Relaxed structures from a DFT study of the intrinsic stacking fault on (111) in a random zinc-blende GaAs0.5P0.5 alloy

They can include metastable forms and reference structures, such as a clean host or a free molecule. Learned potentials proposed many of the starting structures, and made any amorphous part.

The alloy (36 As, 72 Ga and 36 P atoms), relaxed in r2SCAN:
144
Lattice="11.7916 -6.8079 0 0 13.6157 0 -1.9653 1.1346 19.2882" pbc="T T T"
Ga 11.73 -4.564 0.428
Ga 5.901 -1.206 0.389
Ga 3.956 2.272 0.397
Ga 2.021 5.717 0.359
Ga 5.93 5.736 0.383
Ga 9.803 5.678 0.353
Ga 3.968 9.059 0.377
Ga 7.869 9.059 0.404
Ga 1.886 12.508 0.441
Ga 9.84 -1.202 0.455
Ga 7.929 2.297 0.464
Ga 11.727 2.306 0.469
P 7.881 -4.535 2.812
As 5.917 -1.147 2.834
P 9.825 -1.146 2.832
P -0.028 2.259 2.807
As 3.944 2.259 2.84
As 1.937 5.681 2.8
As 5.926 5.686 2.837
As 9.831 5.667 2.813
As 3.919 9.104 2.83
P 1.926 12.474 2.827
P 7.903 2.261 2.852
P -0.038 9.097 2.852
Ga 9.827 -3.409 3.583
Ga 3.876 -0.054 3.609
Ga 0.026 0.027 3.606
Ga 7.912 0.02 3.631
Ga 1.906 3.374 3.592
Ga -0.054 6.844 3.584
Ga 3.916 6.811 3.637
Ga 5.952 -3.434 3.664
Ga 5.969 3.378 3.668
Ga 9.821 3.376 3.679
Ga 7.892 6.87 3.672
Ga 1.896 10.237 3.661
P 5.905 -3.406 6.033
As 9.795 -3.416 6.027
As 3.939 -0.025 6.045
P 7.865 0.019 6.004
As 1.965 3.395 6.03
P 5.95 3.407 6.038
P 7.871 6.795 6.045
As -0.025 6.853 6.024
P 9.809 3.405 6.053
As 3.947 6.835 6.058
P 1.954 10.217 6.051
As -0.014 13.585 6.05
Ga 7.81 -2.219 6.796
Ga 5.95 1.157 6.786
Ga 9.76 1.168 6.829
Ga 3.994 4.515 6.803
Ga 7.876 4.544 6.847
Ga -0.015 4.563 6.844
Ga 5.97 7.972 6.806
Ga 3.937 11.282 6.845
Ga 1.96 1.117 6.899
Ga 9.779 7.902 6.879
Ga 1.955 7.999 6.878
Ga -0.014 11.277 6.864
As 7.851 -2.276 9.242
As 5.901 1.126 9.233
As 3.941 4.536 9.239
P 7.895 4.539 9.238
As 5.914 7.942 9.237
P 9.84 7.894 9.246
P -0.01 11.345 9.24
P 3.91 11.332 9.223
P 1.947 1.104 9.253
As 9.828 1.165 9.274
As 0.007 4.546 9.276
P 1.952 7.986 9.253
Ga 7.93 -4.578 10.043
Ga -0.009 2.211 10.007
Ga 3.88 2.232 10.023
Ga 5.962 5.64 10.037
Ga 9.83 5.655 10.049
Ga 3.894 9.099 10.009
Ga 1.952 12.46 9.964
Ga 5.839 -1.175 10.073
Ga 9.81 -1.126 10.12
Ga 7.852 2.326 10.105
Ga 1.986 5.754 10.072
Ga 0.037 9.128 10.072
P 5.912 -1.123 12.443
As -0.028 2.286 12.444
P 9.809 5.642 12.437
P 1.957 5.712 12.443
P -0.033 9.079 12.445
As 3.911 9.074 12.447
As 1.945 12.46 12.41
As 7.882 -4.534 12.48
P 9.818 -1.105 12.487
As 3.956 2.263 12.456
P 7.882 2.262 12.478
As 5.92 5.66 12.483
Ga 5.889 -3.349 13.241
Ga 3.959 -0.047 13.235
Ga 7.864 0.007 13.25
Ga 9.819 3.4 13.247
Ga 1.968 3.46 13.205
Ga -0.005 6.828 13.197
Ga 1.898 10.175 13.244
Ga -0.062 13.59 13.22
Ga 9.818 -3.326 13.314
Ga 5.968 3.369 13.3
Ga 3.899 6.784 13.296
Ga 7.916 6.783 13.324
P 7.867 0.007 15.637
As 1.976 3.43 15.637
P 9.784 3.41 15.629
As -0.008 6.82 15.642
As 5.926 -3.406 15.68
P 9.797 -3.392 15.687
As 3.965 -0.006 15.668
P 5.945 3.411 15.666
P 3.959 6.793 15.669
P 7.869 6.788 15.701
As 1.95 10.192 15.682
As -0.059 13.609 15.653
Ga 1.953 1.128 16.437
Ga 5.964 1.171 16.443
Ga 9.773 1.179 16.413
Ga -0.053 4.516 16.446
Ga 4.005 4.55 16.427
Ga 9.762 -5.634 16.505
Ga 7.902 -2.218 16.511
Ga 7.872 4.537 16.483
Ga 2.021 7.893 16.505
Ga 5.91 7.892 16.47
Ga -0.083 11.305 16.461
Ga 3.94 11.333 16.536
P 7.849 -2.285 18.907
As 1.945 1.108 18.885
As 5.923 1.129 18.896
As 9.81 1.154 18.875
As -0.023 4.531 18.886
As 3.98 4.562 18.879
P 7.863 4.56 18.884
P 2.011 7.951 18.881
P 5.908 7.958 18.862
P 9.782 7.956 18.895
As -0.027 11.342 18.905
P 3.953 11.306 18.907

The alloy (36 As, 72 Ga and 36 P atoms), relaxed in r2SCAN:
144
Lattice="11.7916 -6.8079 0 0 13.6157 0 0 -2.2693 19.2881" pbc="T T T"
Ga 7.879 -4.556 0.337
Ga 11.725 -4.557 0.441
Ga 5.903 -1.203 0.385
Ga 1.888 -1.102 0.426
Ga 3.945 2.272 0.378
Ga 7.931 2.295 0.396
Ga 11.723 2.294 0.402
Ga 5.921 5.745 0.382
Ga 9.802 5.676 0.416
Ga 3.968 9.045 0.435
Ga 9.848 -1.205 0.469
Ga 2.017 5.727 0.452
As 7.887 -4.548 2.801
P 11.775 -4.539 2.823
As 5.904 -1.158 2.832
P 1.931 -1.133 2.804
As 3.9 2.268 2.814
As 7.899 2.27 2.846
As 11.786 2.268 2.845
P 1.954 5.701 2.841
As 5.888 5.712 2.834
P 9.837 5.679 2.82
P 3.912 9.058 2.824
P 9.863 -1.162 2.856
Ga 11.784 -6.804 3.579
Ga 5.853 -3.465 3.612
Ga 9.868 -3.391 3.646
Ga 3.87 -0.037 3.598
Ga 1.908 3.444 3.573
Ga 5.885 3.408 3.622
Ga 2.002 10.24 3.586
Ga 7.931 -0.04 3.668
Ga 9.85 3.47 3.692
Ga -0.001 6.769 3.663
Ga 3.874 6.834 3.682
Ga 7.917 6.791 3.665
As 11.76 -6.817 6.024
As 5.91 -3.432 6.048
P 9.826 -3.389 6.014
As 3.934 -0.014 6.034
P 7.914 -0.002 6.038
P 11.775 -0.005 6.043
As 1.938 3.449 6.016
As 5.914 3.432 6.048
P 7.87 6.811 6.034
As 1.958 10.181 6.037
P 9.833 3.394 6.058
P 3.922 6.814 6.064
Ga 9.776 -5.624 6.803
Ga 7.914 -2.248 6.796
Ga 11.725 -2.238 6.829
Ga 5.961 1.113 6.799
Ga 9.842 1.137 6.842
Ga 1.951 1.16 6.838
Ga 7.932 4.572 6.807
Ga 3.928 -2.291 6.899
Ga 11.75 4.499 6.874
Ga 3.92 4.591 6.875
Ga 1.948 7.874 6.86
Ga 5.904 7.879 6.854
As 9.815 -5.677 9.247
As 7.864 -2.275 9.241
As 5.905 1.136 9.236
P 9.859 1.138 9.235
As 7.877 4.543 9.238
P 1.953 7.944 9.236
P 5.874 7.931 9.23
P 0.013 11.301 9.242
P 3.912 -2.299 9.254
As 1.972 1.145 9.271
As -0.001 4.571 9.274
P 3.916 4.583 9.251
Ga 1.956 -1.191 10.004
Ga 5.842 -1.168 10.025
Ga 7.926 2.238 10.036
Ga 9.896 5.636 10.042
Ga 5.858 5.696 10.01
Ga 0.003 9.06 10.047
Ga 3.914 9.057 9.967
Ga 7.804 -4.578 10.078
Ga 11.776 -4.529 10.12
Ga 9.818 -1.074 10.107
Ga 3.95 2.351 10.069
Ga 2.001 5.726 10.069
P 7.88 -4.531 12.447
As 1.939 -1.122 12.441
P 11.776 2.233 12.436
P 3.925 2.305 12.44
P 1.934 5.673 12.442
As 5.88 5.668 12.447
As 3.908 9.052 12.414
P 11.787 -4.513 12.486
As 5.92 -1.142 12.459
P 9.85 -1.142 12.478
As 7.885 2.254 12.483
As 9.849 5.679 12.481
Ga 5.925 -3.454 13.233
Ga 9.833 -3.398 13.244
Ga 3.93 0.056 13.207
Ga 1.964 3.422 13.191
Ga 3.865 6.765 13.242
Ga 7.855 6.859 13.25
Ga 1.901 10.185 13.224
Ga 11.789 -6.733 13.316
Ga 7.933 -0.037 13.301
Ga 11.787 -0.007 13.253
Ga 5.863 3.381 13.298
Ga 9.884 3.38 13.316
P 9.837 -3.395 15.627
As 3.931 0.032 15.639
P 11.753 0.005 15.637
As 1.961 3.417 15.636
P 11.767 -6.797 15.692
As 5.928 -3.412 15.664
P 7.909 0.008 15.666
P 5.917 3.396 15.672
P 9.836 3.389 15.689
As 3.915 6.783 15.679
As 7.888 6.805 15.691
As 1.9 10.207 15.658
Ga 3.918 -2.274 16.428
Ga 7.933 -2.24 16.433
Ga 11.745 -2.235 16.412
Ga 5.963 1.15 16.419
Ga 9.874 -5.618 16.5
Ga 1.907 1.126 16.462
Ga 9.838 1.145 16.471
Ga 3.977 4.491 16.521
Ga 7.878 4.478 16.471
Ga 11.719 4.579 16.518
Ga 1.894 7.901 16.464
Ga 5.893 7.928 16.54
P 9.824 -5.68 18.891
As 3.913 -2.295 18.872
As 7.896 -2.29 18.885
As 11.785 -2.271 18.875
As 1.933 1.149 18.908
As 5.934 1.167 18.865
P 9.83 1.174 18.866
P 3.958 4.547 18.905
P 7.879 4.539 18.863
P 11.736 4.554 18.914
As 1.954 7.936 18.907
P 5.902 7.899 18.911

The alloy (36 As, 72 Ga and 36 P atoms), relaxed in r2SCAN:
144
Lattice="11.7916 -6.8079 0 0 13.6157 0 1.9653 1.1346 19.2886" pbc="T T T"
Ga 7.871 9.07 0.339
Ga 9.849 -1.212 0.395
Ga 3.947 2.269 0.446
Ga 7.933 2.295 0.387
Ga 2.017 5.72 0.44
Ga 5.921 5.736 0.357
Ga 9.812 5.678 0.353
Ga 3.967 9.063 0.444
Ga 1.882 12.516 0.382
Ga 11.724 -4.566 0.45
Ga 5.893 -1.207 0.45
Ga 11.733 2.296 0.472
P 11.797 -4.535 2.84
P 5.875 -1.161 2.833
As 9.855 -1.154 2.839
P 3.92 2.267 2.818
As 7.881 2.257 2.834
P 1.969 5.689 2.822
As 5.866 5.681 2.799
As 9.848 5.67 2.819
P 3.913 9.092 2.836
As 7.853 9.101 2.806
As 1.961 12.487 2.831
P 11.806 2.262 2.857
Ga 7.817 -0.057 3.608
Ga 3.969 0.025 3.595
Ga 11.841 0.024 3.636
Ga 1.969 3.413 3.563
Ga 5.85 3.377 3.599
Ga 3.884 6.85 3.594
Ga 7.849 6.81 3.623
Ga 1.959 10.178 3.649
Ga 9.872 -3.436 3.677
Ga 9.888 3.379 3.69
Ga 11.805 6.864 3.682
Ga 5.84 10.224 3.67
P 9.83 -3.406 6.042
As 3.922 -0.033 6.042
As 7.873 -0.024 6.045
P 11.796 0.02 6.007
As 1.936 3.396 6.014
As 5.903 3.397 6.035
As 7.88 6.836 6.049
As 3.909 6.853 6.03
P 1.949 10.209 6.034
P 9.879 3.409 6.053
P 11.794 6.792 6.051
P 5.889 10.213 6.056
Ga 11.741 -2.22 6.794
Ga 9.881 1.156 6.793
Ga 7.925 4.521 6.811
Ga 11.811 4.541 6.847
Ga 3.916 4.561 6.841
Ga 1.9 7.978 6.828
Ga 9.897 7.971 6.813
Ga 7.866 -2.332 6.852
Ga 1.918 1.095 6.865
Ga 5.892 1.117 6.897
Ga 5.89 7.996 6.881
Ga 3.914 11.274 6.855
P 7.837 -2.283 9.228
As 11.779 -2.276 9.24
P 1.975 1.087 9.236
As 9.828 1.127 9.239
As 7.867 4.539 9.245
P 11.824 4.539 9.239
As 9.84 7.941 9.242
P 3.916 11.343 9.233
P 5.875 1.103 9.252
As 3.934 4.545 9.274
As 1.963 7.974 9.273
P 5.881 7.984 9.255
Ga 11.86 -4.577 10.042
Ga 5.877 -1.157 9.963
Ga 3.918 2.208 10.001
Ga 7.807 2.234 10.026
Ga 9.891 5.639 10.042
Ga 7.822 9.099 10.012
Ga 1.97 12.465 10.046
Ga 9.769 -1.175 10.075
Ga 11.781 2.327 10.108
Ga 1.947 5.683 10.117
Ga 5.913 5.753 10.074
Ga 3.966 9.127 10.071
As 5.875 -1.158 12.409
P 9.847 -1.122 12.445
As 3.906 2.281 12.438
P 5.89 5.711 12.444
P 3.902 9.078 12.444
As 7.845 9.073 12.449
P 1.955 12.451 12.435
As 11.816 -4.53 12.481
As 7.888 2.264 12.459
P 11.816 2.265 12.479
P 1.961 5.705 12.483
As 9.851 5.66 12.487
Ga 9.82 -3.348 13.246
Ga 3.872 -0.026 13.229
Ga 7.889 -0.049 13.227
Ga 11.799 0.01 13.25
Ga 5.895 3.459 13.205
Ga 3.929 6.826 13.197
Ga 1.963 10.209 13.244
Ga 5.832 10.173 13.244
Ga 9.9 3.369 13.306
Ga 1.967 3.484 13.308
Ga 7.828 6.785 13.302
Ga 11.85 6.784 13.317
P 11.801 0.01 15.636
As 5.895 3.432 15.637
As 3.926 6.817 15.644
P 1.928 10.217 15.625
As 9.846 -3.404 15.685
As 3.874 -0.007 15.665
As 7.888 -0.008 15.658
P 1.946 3.419 15.679
P 9.873 3.41 15.672
P 7.879 6.796 15.676
P 11.8 6.789 15.69
As 5.88 10.19 15.682
Ga 5.891 1.134 16.444
Ga 9.884 1.16 16.436
Ga 7.922 4.548 16.422
Ga 1.923 7.986 16.412
Ga 7.856 -2.276 16.545
Ga 11.84 -2.224 16.488
Ga 1.895 1.181 16.495
Ga 3.878 4.522 16.472
Ga 11.811 4.54 16.473
Ga 5.94 7.9 16.524
Ga 9.84 7.886 16.463
Ga 3.853 11.298 16.466
P 13.705 -5.648 18.881
P 7.864 -2.3 18.92
P 11.791 -2.295 18.874
As 5.889 1.116 18.893
As 9.839 1.11 18.886
As 3.906 4.539 18.924
As 7.89 4.558 18.868
P 11.811 4.563 18.87
As 1.967 7.959 18.874
P 5.923 7.961 18.908
P 9.84 7.951 18.851
As 3.911 11.333 18.91

The alloy (36 As, 72 Ga and 36 P atoms), relaxed in r2SCAN:
144
Lattice="11.7916 -6.8079 0 0 13.6157 0 0 -2.2693 19.288" pbc="T T T"
Ga 11.741 4.568 0.346
Ga 5.916 7.916 0.345
Ga 9.808 -5.662 0.389
Ga 3.981 -2.316 0.417
Ga 7.871 -2.322 0.352
Ga 11.71 -2.284 0.447
Ga 1.896 1.098 0.425
Ga 5.904 1.143 0.379
Ga 3.933 4.595 0.357
Ga 7.933 4.589 0.359
Ga 2.016 7.892 0.442
Ga 9.841 1.213 0.458
P 9.838 -5.65 2.793
P 3.917 -2.283 2.794
As 7.881 -2.263 2.806
P 11.767 -2.262 2.827
P 1.929 1.123 2.801
As 5.895 1.119 2.821
P 9.862 1.138 2.844
As 3.892 4.557 2.799
As 7.905 4.552 2.817
P 1.963 7.913 2.833
As 5.887 7.942 2.808
As 0.004 11.341 2.795
Ga 11.773 -6.773 3.585
Ga 5.855 -3.365 3.603
Ga 9.864 -3.426 3.632
Ga 3.862 -0.039 3.573
Ga 1.905 3.374 3.563
Ga 5.884 3.426 3.605
Ga 0.006 6.801 3.635
Ga 2.005 10.169 3.573
Ga 7.929 0.031 3.655
Ga 9.855 3.349 3.682
Ga 3.885 6.827 3.693
Ga 7.917 6.858 3.656
As 11.753 -6.814 6.039
As 5.907 -3.412 6.049
P 9.823 -3.393 6.012
As 3.93 -0.01 6.025
P 7.916 0.011 6.04
P 11.777 -0.001 6.034
As 1.943 3.436 6.017
As 5.914 3.436 6.044
P 7.87 6.826 6.036
As 1.956 10.167 6.036
P 9.834 3.369 6.059
P 3.926 6.812 6.081
Ga 9.773 -5.619 6.823
Ga 7.916 -2.239 6.796
Ga 11.727 -2.241 6.814
Ga 5.959 1.117 6.803
Ga 7.936 4.574 6.793
Ga 3.92 -2.286 6.898
Ga 9.846 1.128 6.864
Ga 1.949 1.154 6.853
Ga 11.747 4.49 6.867
Ga 3.922 4.587 6.882
Ga 1.947 7.868 6.873
Ga 5.905 7.892 6.858
As 7.865 -2.272 9.242
As 5.902 1.136 9.24
As 7.879 4.542 9.226
P 1.953 7.939 9.246
P 5.875 7.936 9.233
P 0.012 11.295 9.239
As 9.812 -5.679 9.262
P 3.908 -2.299 9.252
As 1.973 1.139 9.284
P 9.861 1.131 9.25
As 0.001 4.569 9.264
P 3.916 4.578 9.256
Ga 1.952 -1.197 10.009
Ga 5.84 -1.169 10.024
Ga 7.926 2.239 10.033
Ga 9.895 5.631 10.044
Ga 5.861 5.697 10.004
Ga 3.913 9.059 9.969
Ga 7.803 -4.572 10.086
Ga 11.777 -4.526 10.12
Ga 9.821 -1.08 10.113
Ga 3.95 2.349 10.08
Ga 2 5.721 10.073
Ga 0.005 9.059 10.056
As 1.938 -1.123 12.446
P 11.778 2.237 12.445
P 1.935 5.673 12.445
As 5.882 5.672 12.442
As 3.91 9.059 12.416
P 7.879 -4.522 12.456
P 11.786 -4.507 12.486
As 5.917 -1.138 12.458
P 9.852 -1.141 12.483
P 3.924 2.308 12.451
As 7.885 2.261 12.48
As 9.847 5.678 12.482
Ga 5.924 -3.447 13.242
Ga 3.929 0.057 13.214
Ga 1.96 3.423 13.201
Ga 3.868 6.769 13.237
Ga 7.855 6.864 13.249
Ga 1.904 10.184 13.236
Ga 11.787 -6.73 13.309
Ga 9.835 -3.395 13.255
Ga 7.932 -0.031 13.293
Ga 11.79 -0.007 13.254
Ga 5.865 3.386 13.3
Ga 9.883 3.379 13.323
P 9.836 -3.396 15.641
As 3.929 0.026 15.647
P 11.757 -0.001 15.638
As 1.955 3.409 15.646
P 11.762 -6.8 15.681
As 5.928 -3.406 15.675
P 7.905 0.013 15.657
P 5.921 3.397 15.674
P 9.835 3.382 15.698
As 3.924 6.781 15.673
As 7.886 6.805 15.69
As 1.906 10.197 15.672
Ga 3.917 -2.275 16.445
Ga 7.932 -2.225 16.429
Ga 11.745 -2.232 16.425
Ga 5.96 1.151 16.415
Ga 9.872 -5.626 16.496
Ga 1.9 1.112 16.459
Ga 9.839 1.131 16.466
Ga 3.975 4.489 16.503
Ga 7.881 4.484 16.472
Ga 11.721 4.578 16.501
Ga 1.902 7.884 16.461
Ga 5.898 7.934 16.537
As 5.931 1.17 18.849
P 9.831 1.151 18.849
P 9.821 -5.691 18.874
As 3.911 -2.287 18.881
As 7.9 -2.267 18.866
As 11.782 -2.262 18.883
As 1.926 1.135 18.893
P 3.956 4.55 18.868
P 7.881 4.55 18.854
P 11.742 4.554 18.878
As 1.959 7.92 18.893
P 5.911 7.908 18.897

The alloy (36 As, 72 Ga and 36 P atoms), relaxed in r2SCAN:
144
Lattice="11.7916 -6.8079 0 0 13.6157 0 1.9653 1.1346 19.2885" pbc="T T T"
Ga 7.93 4.582 0.348
Ga 5.919 7.93 0.33
Ga 7.865 -2.334 0.355
Ga 11.711 -2.287 0.448
Ga 1.893 1.092 0.436
Ga 5.894 1.141 0.365
Ga 9.841 1.216 0.449
Ga 3.931 4.587 0.35
Ga 11.746 4.572 0.361
Ga 2.009 7.906 0.432
Ga 9.821 7.953 0.393
Ga 3.984 11.294 0.447
As 7.871 -2.282 2.81
P 11.768 -2.268 2.829
P 1.926 1.113 2.815
As 5.881 1.117 2.803
P 9.862 1.146 2.831
As 3.891 4.541 2.791
As 7.903 4.544 2.801
As 11.805 4.543 2.818
P 1.953 7.938 2.818
As 5.894 7.969 2.786
P 9.86 7.967 2.799
P 3.924 11.324 2.836
Ga 9.861 -3.424 3.642
Ga 3.863 -0.039 3.592
Ga 7.918 0.024 3.594
Ga 11.8 -0.006 3.61
Ga 1.902 3.363 3.573
Ga 5.889 3.415 3.604
Ga 3.888 6.835 3.601
Ga 11.782 6.843 3.648
Ga 7.918 6.858 3.593
Ga 2.004 10.178 3.635
Ga 9.857 3.359 3.678
Ga 5.859 10.249 3.684
P 9.83 -3.403 6.027
As 3.902 -0.043 6.049
As 7.89 -0.013 6.044
P 11.786 0.015 5.999
As 1.926 3.385 6.031
As 5.91 3.406 6.045
As 7.888 6.843 6.037
P 11.789 6.788 6.036
As 3.913 6.854 6.042
P 1.953 10.207 6.032
P 9.873 3.402 6.055
P 5.891 10.219 6.076
Ga 11.735 -2.22 6.8
Ga 9.885 1.159 6.817
Ga 7.932 4.53 6.819
Ga 11.808 4.538 6.839
Ga 3.914 4.558 6.845
Ga 1.895 7.974 6.82
Ga 9.9 7.976 6.808
Ga 7.873 -2.325 6.852
Ga 1.906 1.086 6.881
Ga 5.89 1.115 6.878
Ga 5.898 7.998 6.887
Ga 3.911 11.269 6.874
P 7.842 -2.277 9.229
As 11.776 -2.274 9.246
P 1.972 1.083 9.248
P 5.874 1.102 9.238
P 11.826 4.539 9.235
As 9.845 7.946 9.238
P 3.918 11.342 9.247
As 9.833 1.13 9.256
As 3.935 4.544 9.278
As 7.872 4.546 9.251
As 1.963 7.973 9.268
P 5.887 7.984 9.26
Ga 11.858 -4.575 10.047
Ga 5.88 -1.153 9.965
Ga 3.919 2.206 10.001
Ga 7.803 2.236 10.021
Ga 9.897 5.644 10.041
Ga 7.827 9.103 10.01
Ga 9.769 -1.173 10.087
Ga 11.788 2.331 10.114
Ga 1.947 5.683 10.118
Ga 5.913 5.753 10.081
Ga 3.966 9.123 10.072
Ga 1.968 12.461 10.055
As 5.874 -1.156 12.412
As 3.902 2.278 12.439
P 3.898 9.073 12.445
As 7.846 9.075 12.447
P 1.949 12.444 12.443
As 11.809 -4.534 12.484
P 9.843 -1.123 12.456
As 7.88 2.265 12.456
P 11.817 2.263 12.484
P 1.957 5.7 12.484
P 5.887 5.708 12.453
As 9.851 5.662 12.486
Ga 3.868 -0.029 13.228
Ga 7.887 -0.043 13.237
Ga 5.891 3.456 13.214
Ga 3.924 6.824 13.201
Ga 5.831 10.172 13.238
Ga 9.819 -3.35 13.255
Ga 11.798 0.007 13.253
Ga 9.897 3.369 13.296
Ga 1.96 3.479 13.308
Ga 7.829 6.788 13.3
Ga 11.849 6.783 13.324
Ga 1.964 10.204 13.257
P 11.803 0.01 15.639
As 5.895 3.429 15.648
As 3.922 6.814 15.647
P 1.935 10.214 15.641
As 9.851 -3.403 15.696
As 3.872 -0.01 15.664
As 7.894 0.005 15.67
P 1.937 3.413 15.681
P 9.875 3.418 15.66
P 7.888 6.805 15.675
P 11.802 6.79 15.699
As 5.888 10.188 15.674
Ga 5.881 1.127 16.448
Ga 9.899 1.178 16.432
Ga 7.927 4.557 16.407
Ga 1.92 7.98 16.424
Ga 7.86 -2.269 16.53
Ga 11.838 -2.219 16.497
Ga 1.898 1.175 16.501
Ga 3.865 4.516 16.46
Ga 11.809 4.54 16.467
Ga 5.941 7.895 16.507
Ga 9.849 7.891 16.476
Ga 3.87 11.297 16.462
As 7.894 4.571 18.838
P 11.803 4.559 18.85
P 13.711 -5.661 18.879
P 7.87 -2.296 18.887
P 11.786 -2.288 18.876
As 5.869 1.107 18.888
As 9.863 1.131 18.87
As 3.888 4.531 18.894
As 1.955 7.948 18.88
P 5.92 7.955 18.874
P 9.851 7.955 18.858
As 3.926 11.335 18.896

The alloy (36 As, 72 Ga and 36 P atoms), relaxed in r2SCAN:
144
Lattice="11.7916 -6.8079 0 0 13.6157 0 -1.9653 1.1346 19.2884" pbc="T T T"
Ga 5.927 7.926 0.347
Ga 7.864 -2.324 0.351
Ga 11.715 -2.291 0.428
Ga 1.895 1.093 0.425
Ga 5.9 1.149 0.387
Ga 9.833 1.217 0.447
Ga 3.94 4.584 0.363
Ga 7.927 4.586 0.362
Ga 11.746 4.563 0.361
Ga 2.015 7.909 0.421
Ga 9.809 7.945 0.38
Ga 3.98 11.295 0.442
P 9.84 -5.663 2.78
As 7.871 -2.267 2.804
P 1.927 1.116 2.799
As 5.887 1.131 2.832
P 9.851 1.148 2.829
P -0.018 4.536 2.803
As 3.905 4.535 2.807
As 7.897 4.547 2.822
P 1.958 7.942 2.803
As 5.907 7.956 2.809
As 0.011 11.337 2.818
P 3.915 11.327 2.829
Ga 9.865 -3.436 3.587
Ga -0.019 0.036 3.593
Ga 3.859 -0.036 3.585
Ga 7.921 0.03 3.638
Ga 1.902 3.363 3.563
Ga 0.009 6.803 3.558
Ga 3.879 6.835 3.603
Ga 2.004 10.172 3.646
Ga 5.857 -3.36 3.657
Ga 5.899 3.424 3.676
Ga 9.846 3.357 3.687
Ga 7.929 6.845 3.663
P 5.888 -3.387 6.036
As 9.8 -3.422 6.04
As 3.934 -0.021 6.037
P 7.864 0.023 6.016
As 1.968 3.393 6.018
As -0.011 6.845 6.015
As 3.944 6.84 6.042
P 7.877 6.793 6.047
As -0.023 13.583 6.049
P 5.94 3.418 6.053
P 9.812 3.397 6.066
P 1.971 10.203 6.052
Ga 7.809 -2.218 6.796
Ga 5.943 1.163 6.791
Ga 9.77 1.158 6.831
Ga 3.986 4.524 6.81
Ga -0.009 4.558 6.848
Ga 5.968 7.979 6.787
Ga 1.954 1.118 6.894
Ga 7.877 4.544 6.854
Ga 9.779 7.899 6.897
Ga 1.961 7.993 6.892
Ga -0.006 11.27 6.856
Ga 3.931 11.29 6.865
As 7.847 -2.276 9.244
P 1.943 1.105 9.25
As 5.896 1.13 9.239
As 3.933 4.543 9.245
P 7.894 4.541 9.244
As 5.912 7.945 9.223
P -0.006 11.344 9.236
P 3.906 11.34 9.237
As 9.831 1.162 9.276
As 0.008 4.546 9.28
P 9.836 7.893 9.259
P 1.952 7.984 9.263
Ga -0.01 2.21 10.009
Ga 3.874 2.236 10.024
Ga 5.96 5.645 10.035
Ga 7.924 9.039 10.045
Ga 3.897 9.1 10.007
Ga 1.948 12.464 9.972
Ga 5.84 -1.171 10.08
Ga 9.809 -1.128 10.122
Ga 7.854 2.325 10.105
Ga 9.834 5.651 10.053
Ga 1.983 5.754 10.086
Ga 0.038 9.128 10.076
As -0.024 2.281 12.446
P 9.816 5.636 12.443
P -0.028 9.076 12.448
As 3.919 9.073 12.444
As 1.946 12.459 12.417
As 7.881 -4.534 12.483
P 5.916 -1.123 12.451
P 9.822 -1.108 12.488
As 3.955 2.264 12.457
P 7.888 2.261 12.477
P 1.96 5.709 12.456
As 5.921 5.663 12.481
Ga 3.96 -0.045 13.238
Ga 1.966 3.456 13.216
Ga -0.004 6.825 13.203
Ga 1.905 10.17 13.241
Ga -0.059 13.589 13.232
Ga 5.889 -3.349 13.252
Ga 9.822 -3.329 13.312
Ga 7.869 0.008 13.252
Ga 5.97 3.371 13.292
Ga 9.824 3.396 13.255
Ga 3.9 6.788 13.301
Ga 7.92 6.782 13.319
P 7.868 0.011 15.638
As 1.964 3.429 15.649
P 9.79 3.408 15.639
As -0.011 6.817 15.649
As 5.916 -3.404 15.693
P 9.795 -3.395 15.684
As 3.96 0.001 15.671
P 5.942 3.419 15.656
P 3.954 6.802 15.675
P 7.868 6.79 15.694
As 1.956 10.186 15.677
As -0.06 13.608 15.667
Ga 5.963 1.18 16.429
Ga 9.777 1.174 16.423
Ga 3.996 4.556 16.41
Ga 7.903 -2.22 16.495
Ga 1.953 1.128 16.451
Ga -0.064 4.517 16.456
Ga 7.873 4.541 16.468
Ga 2.011 7.893 16.513
Ga 5.914 7.888 16.47
Ga 9.755 7.981 16.502
Ga -0.064 11.298 16.456
Ga 3.927 11.343 16.537
As 3.968 4.571 18.843
P 7.851 -2.29 18.872
As 1.948 1.111 18.892
As 5.928 1.137 18.866
As 9.815 1.144 18.878
As -0.033 4.534 18.889
P 7.867 4.56 18.853
P 5.916 7.949 18.851
P 1.997 7.952 18.881
P 9.779 7.95 18.879
As -0.004 11.336 18.886
P 3.94 11.316 18.896
